Trigonal Ba3Al4O9 from first principles

This crystal was built from Ba3Sc4O9 (R-3; itself a constructed crystal) by replacing Sc by In, then replacing In by Al.

How was it computed?
We optimised the atoms and lattice with plane-wave r2SCAN in our DFT code, keeping the symmetry. We then ran G0W0@HSE06 (VASP) on the result. For comparison we relaxed it with PBEsol (our DFT code).

Computing times, on virtual CPUs of a shared AMD EPYC server
Method | k-points | One run
r2SCAN (our DFT code) | 5×5×5 | 41 s on 1 CPU
PBEsol (our DFT code) | 5×5×5 | 26 s on 1 CPU
r2SCAN+rVV10 (VASP) | 5×5×5 | not given
mTASK (VASP) | 5×5×5 | not given
HSE06 (our DFT code) | 3×3×3 | 45 s on 1 CPU
PBE0-1/3 (our DFT code) | 3×3×3 | 44 s on 1 CPU
G0W0@HSE06 (VASP) | 2×2×2 | not given
evGW0@r2SCAN (VASP) | 2×2×2 | not given
One run is the wall time to compute the 16-atom cell from scratch, at fixed geometry with those k-points, plus any analysis of its bands, orbitals and charges, which differs between methods.

A machine-learned potential finds that this structure, once disturbed, distorts and gains at least 49 meV per atom. The G0W0@HSE06 gap is rough, as its basis and k-mesh aren't fully converged.

Where are the atoms?
data_Ba3Al4O9
_symmetry_space_group_name_H-M 'R-3m'
_symmetry_Int_Tables_number 166
_cell_length_a 5.457
_cell_length_b 5.457
_cell_length_c 22.012
_cell_angle_alpha 90
_cell_angle_beta 90
_cell_angle_gamma 120
loop_
_atom_site_label
_atom_site_fract_x
_atom_site_fract_y
_atom_site_fract_z
O1 0 0.5 0
O2 0.3506 0.1753 0.1113
Al1 0 0 0.1591
Al2 0 0 0.2836
Ba1 0 0 0
Ba2 0 0 0.4259

What does the calculation predict?
Property | r2SCAN | G0W0@HSE06 | PBEsol
Band gap (eV) | 4.74 | 6.26 | 4.12
Formation energy (eV/atom) | −3.038 | n/a | −2.884
Volume per atom (Å³) | 11.83 | n/a | 11.71
Mean static permittivity | 17.2 | n/a | 17.4
Harmonic-mean electron mass (m_e) | 0.919 | n/a | 0.952
Long-wavelength refractive index | 1.96 | n/a | 2.04

In r2SCAN the valence edge is mainly O p; the conduction edge is mainly Ba d. The self-consistent evGW0@r2SCAN in the program VASP gives a band gap of 6.07 eV.

What is known of its stability?
At 0 K, r2SCAN finds no imaginary vibration at the zone centre, though PBEsol finds it unstable against strain.